Relaxed structures: amorphous Si90K10 oxide

A learned potential made each cell by melting and quenching, and DFT then relaxed it at 0 K.

A cell of the glass, with its volume free (K4O66Si32), relaxed in r2SCAN+rVV10:
102
Lattice="11.5028 0 0 0 11.5028 0 0 0 11.5028" pbc="T T T"
Si 9.254 4.277 0.049
O 8.249 5.583 0.061
O 4.143 3.264 0.273
Si 6.716 0.879 0.361
Si 4.824 7.927 0.541
O 5.999 6.813 0.588
O 7.185 2.222 1.01
O 3.443 7.358 1.124
O 10.883 8.056 1.289
K 9.698 10.752 1.372
O 9.106 3.625 1.504
O 5.302 9.145 1.498
O 6.963 11.183 1.452
Si 4.441 3.509 1.886
O 1.239 6.234 1.858
O 3.607 4.935 2.118
K 1.151 3.297 2.212
O 6.016 3.908 2.245
Si 2.82 6.318 2.203
Si 7.628 3.346 2.26
Si 6.35 10.012 2.345
Si 11.399 6.968 2.395
O 10.158 5.994 2.677
O 3.871 2.388 2.815
O 7.629 9.137 2.869
O 8.018 2.147 3.36
O 7.956 4.68 3.399
O 0.218 7.923 3.646
O 3.108 6.926 3.674
O 5.638 10.594 3.703
Si 9.114 5.676 3.885
O 9.874 0.395 4.065
K 5.758 5.849 4.07
O 10.56 2.864 4.323
O 0.914 4.808 4.256
O 8.379 7.088 4.311
Si 9.264 1.916 4.355
Si 7.995 8.631 4.393
K 5.479 1.73 4.658
O 4.063 8.888 4.964
O 9.042 9.659 5.036
Si 11.247 4.213 5.098
Si 3.166 7.561 5.142
Si 0.335 8.459 5.143
Si 5.383 9.758 5.087
O 0.114 10.081 5.071
O 9.894 5.162 5.198
Si 10.181 10.8 5.24
O 6.625 8.731 5.276
O 1.78 8.08 5.748
O 8.516 1.884 5.808
O 3.901 6.497 6.12
O 10.728 7.815 6.098
O 5.249 10.853 6.272
O 0.123 3.737 6.611
O 10.106 0.047 6.682
Si 9.061 1.203 7.175
O 2.539 4.596 7.363
Si 3.706 5.671 7.521
Si 10.803 7.695 7.712
O 3.265 0.131 7.815
Si 1.224 3.731 7.782
O 5.088 4.848 7.755
Si 4.582 10.724 7.765
O 7.825 0.493 7.905
O 1.654 2.166 7.962
O 4.305 9.143 7.993
O 0.024 6.34 8.123
O 9.646 2.335 8.154
O 0.065 9.075 8.188
O 7.346 3.67 8.259
O 9.279 7.827 8.263
O 3.484 6.751 8.718
Si 2.223 0.927 8.79
Si 8.853 3.555 8.894
Si 5.903 4.04 8.906
O 9.629 4.961 8.852
O 5.588 11.26 8.893
O 7.651 9.688 9.092
Si 7.181 11.213 9.144
O 0.732 4.258 9.226
Si 3.654 8.281 9.212
O 1.083 11.341 9.192
O 5.107 2.703 9.368
Si 0.868 9.751 9.41
Si 8.342 8.296 9.473
Si 11.1 5.421 9.559
O 2.271 8.984 9.607
O 7.19 7.209 9.749
O 2.947 1.445 10.149
O 6.038 4.953 10.227
O 11.269 6.902 10.398
O 8.683 3.188 10.461
O 4.605 8.397 10.518
O 7.58 0.382 10.561
Si 4.332 2.099 10.682
O 0.026 9.544 10.793
Si 6.892 6.126 10.916
O 9.178 8.508 10.862
O 10.739 4.691 11.132
Si 10.741 8.158 11.192
O 5.171 0.902 11.392

A cell of the glass, with its volume free (K4O66Si32), relaxed in r2SCAN+rVV10:
102
Lattice="11.5976 0 0 0 11.5976 0 0 0 11.5976" pbc="T T T"
O 0.756 4.066 0.083
O 6.951 9.164 0.29
Si 9.936 0.501 0.411
O 9.583 6.159 0.649
Si 1.905 7.656 0.552
O 8.687 11.097 0.559
O 0.298 7.513 0.651
O 11.393 11.425 0.668
O 8.701 3.772 0.924
Si 8.181 5.338 0.915
O 2.412 11.551 0.895
O 9.533 8.718 0.957
Si 3.411 10.306 1.079
K 5.084 4.661 1.198
O 2.424 9.024 1.213
Si 8.227 9.658 1.161
O 2.665 6.425 1.327
Si 10.393 7.397 1.283
Si 1.014 0.339 1.608
O 9.794 1.59 1.618
Si 0.853 3.514 1.601
O 1.135 1.95 1.663
Si 9.617 3.114 2.068
O 11.041 3.855 2.277
O 1.986 4.239 2.506
O 7.66 5.494 2.517
O 4.143 10.456 2.504
O 7.756 9.657 2.711
Si 2.42 5.777 2.794
O 10.503 7.141 2.879
O 0.799 11.378 3.112
O 8.985 3.41 3.545
O 9.859 10.775 3.521
O 1.385 6.706 3.569
O 4.172 8.028 3.554
O 3.8 5.56 3.656
Si 7.842 4.542 3.808
Si 4.097 9.616 3.875
Si 0.001 7.437 4.038
O 6.541 3.617 4.118
O 0.193 9.028 4.146
Si 8.435 10.204 4.102
Si 11.36 10.596 4.115
Si 4.342 6.804 4.591
O 5.788 1.213 4.718
O 5.443 9.921 4.687
O 2.773 9.931 4.775
O 7.527 11.212 4.923
K 3.004 2.312 5.135
O 5.873 6.615 5.064
O 8.133 5.367 5.185
O 8.841 9.01 5.152
Si 6.443 2.518 5.322
O 11.203 6.702 5.405
Si 5.859 11.303 5.477
O 11.286 11.202 5.595
O 3.376 6.924 5.861
O 4.183 0.042 6.02
K 10.634 3.926 5.997
Si 7.065 6.228 6.088
O 0.706 2.018 6.192
O 7.787 2.294 6.272
O 5.355 3.178 6.345
Si 3.03 10.565 6.292
Si 0.439 0.558 6.703
Si 8.865 8.672 6.736
O 7.831 7.398 6.862
Si 11.322 7.003 7.046
O 1.793 11.288 7.005
O 6.195 11.021 7.053
Si 2.843 7.713 7.18
O 10.34 8.309 7.241
O 3.366 9.244 7.196
O 6.454 5.36 7.323
O 1.254 7.568 7.278
Si 5.773 3.944 7.705
O 10.834 5.758 7.848
O 8.338 9.752 7.814
Si 8.013 2.12 7.907
O 11.134 0.511 8.106
O 9.512 2.591 8.345
Si 7.19 10.793 8.254
O 3.632 6.997 8.402
O 7.862 0.651 8.533
O 4.386 4.039 8.472
O 6.89 3.12 8.55
Si 10.636 1.65 9.125
O 1.843 4.792 9.26
K 8.708 5.888 9.321
O 0.305 2.576 9.548
O 6.406 10.285 9.581
Si 3.405 4.43 9.653
Si 3.863 7.152 9.981
Si 1.319 3.576 10.246
O 5.141 8.055 10.324
O 9.968 1.129 10.514
O 2.917 3.121 10.545
O 4.11 5.615 10.508
O 2.47 7.66 10.639
Si 5.776 9.466 10.82
O 7.064 5.611 11.473
O 4.525 10.259 11.508

A cell of the glass, with its volume free (K4O66Si32), relaxed in r2SCAN+rVV10:
102
Lattice="11.4398 0 0 0 11.4398 0 0 0 11.4398" pbc="T T T"
O 3.938 5.354 0.226
Si 9.937 6.757 0.611
Si 5.357 4.756 0.75
O 1.071 10.368 0.835
O 5.366 3.133 0.927
O 5.887 9.647 0.941
O 11.283 5.986 1.032
Si 4.145 2.108 1.084
Si 4.456 10.416 1.088
O 4.68 0.581 1.207
O 9.786 3.995 1.351
O 1.05 1.324 1.9
O 1.133 4.024 1.939
O 9.082 6.97 1.987
O 8.317 9.726 2.099
O 5.749 5.408 2.166
Si 0.676 11.216 2.177
Si 11.058 4.698 2.255
Si 6.773 9.306 2.28
O 3.637 9.763 2.328
O 3.34 2.527 2.415
O 10.524 11.144 2.449
Si 1.732 2.664 2.55
O 6.556 7.806 2.807
Si 9.531 10.056 3.141
O 10.467 8.741 3.341
O 10.963 5.936 3.439
Si 6.054 6.383 3.406
Si 9.942 7.178 3.379
O 6.155 10.336 3.368
O 10.68 3.496 3.472
O 1.484 10.659 3.485
Si 2.915 9.985 3.764
O 1.595 2.648 4.178
O 4.641 6.686 4.192
O 7.02 5.677 4.496
O 8.819 10.671 4.48
O 2.889 8.591 4.609
O 3.923 10.991 4.607
Si 0.093 3.046 4.722
O 8.976 7.247 4.655
Si 5.446 10.429 4.796
Si 4.179 7.815 5.261
O 11.031 1.691 5.468
K 3.1 4.662 5.49
Si 8.218 6.131 5.538
O 5.328 8.955 5.484
Si 8.032 11.319 5.747
O 6.397 11.364 5.69
O 0.36 4.194 5.819
O 8.524 1.373 6.076
O 9.132 4.929 6.089
K 2.587 1.33 6.295
O 10.947 6.484 6.551
Si 9.986 1.743 6.719
O 3.944 7.028 6.664
O 7.584 6.964 6.78
O 4.542 3.096 6.887
Si 10.647 4.786 6.86
O 10.615 9.183 6.941
O 8.312 10.402 7.073
O 10.078 3.148 7.446
Si 11.322 7.755 7.422
O 1.462 8.095 7.495
O 1.898 10.809 7.529
O 10.342 0.45 7.702
Si 9.816 10.341 7.722
Si 4.199 7.5 8.232
Si 2.1 9.435 8.207
O 0.062 4.912 8.301
O 3.732 9.047 8.31
Si 4.689 3.002 8.43
Si 7.266 6.832 8.352
O 5.766 7.399 8.57
K 5.695 10.809 8.598
O 7.448 5.264 8.713
O 10.756 7.54 8.934
O 3.903 1.592 8.973
O 1.479 2.713 9.138
O 6.186 2.964 9.141
O 3.961 4.199 9.273
O 8.157 7.83 9.267
O 9.683 9.94 9.309
O 3.399 6.69 9.356
Si 0.652 4.087 9.524
Si 9.627 8.34 9.728
Si 7.089 4.134 9.818
O 1.53 9.341 9.785
Si 2.564 1.766 9.89
Si 3.25 5.315 10.189
O 1.745 0.431 10.279
O 1.688 5.007 10.348
K 10.431 0.936 10.471
O 8.367 3.37 10.492
O 10.909 3.578 10.502
O 9.234 5.764 10.946
Si 1.962 10.39 10.906
O 6.411 5.019 11.007
Si 9.584 4.193 11.212
O 3.554 10.178 11.209
O 3.089 2.331 11.318
O 9.934 8.211 11.306
